Relaxed point defects in IrRu3Se2Te6 (R-3)

Each is one defect in a periodic cell, named by the atoms that it adds and removes. Nearby atoms may have rearranged, and its site needn't be the most stable one. Unless it was free, the lattice is the bulk crystal's, which may come from another functional.

One interstitial H atom (HIr3Ru9Se6Te18), relaxed in r2SCAN with the lattice free:
37
Lattice="-8.9202 0 0 13.3802 7.7251 0 8.9201 0 -11.2107" pbc="T T T"
Ir 8.92 0.013 -11.21
Se 8.92 5.163 -11.023
Te 10.001 1.992 -9.799
Te 14.554 5.813 -9.799
Te 20.046 7.685 -9.799
H 8.92 5.163 -9.345
Te 3.379 0.609 -8.892
Te 6.714 2.642 -8.892
Te 12.207 4.514 -8.892
Se 8.92 5.163 -7.667
Ru 8.921 2.541 -7.451
Ir 4.46 2.588 -7.481
Ru 11.191 6.475 -7.451
Ru 15.569 6.474 -7.451
Se 0 0.013 -7.032
Te 5.625 0.674 -6.061
Te 2.22 2.537 -6.061
Te 5.535 4.555 -6.061
Te 7.845 3.177 -5.136
Te 11.178 5.226 -5.136
Te 7.737 7.088 -5.136
Se 0 0.013 -4.157
Ru -2.23 1.301 -3.74
Ru 2.23 1.301 -3.74
Ru 4.46 5.163 -3.74
Ir 8.92 5.163 -3.74
Se 4.46 2.588 -3.323
Te 1.183 3.239 -2.344
Te 6.662 5.101 -2.344
Te 9.995 7.15 -2.344
Te -6.68 0.065 -1.419
Te -1.165 1.928 -1.419
Te 3.385 5.772 -1.419
Se 4.46 2.588 -0.448
Ru -4.46 0.061 -0.029
Ru 2.271 3.852 -0.029
Ru 6.649 3.852 -0.029
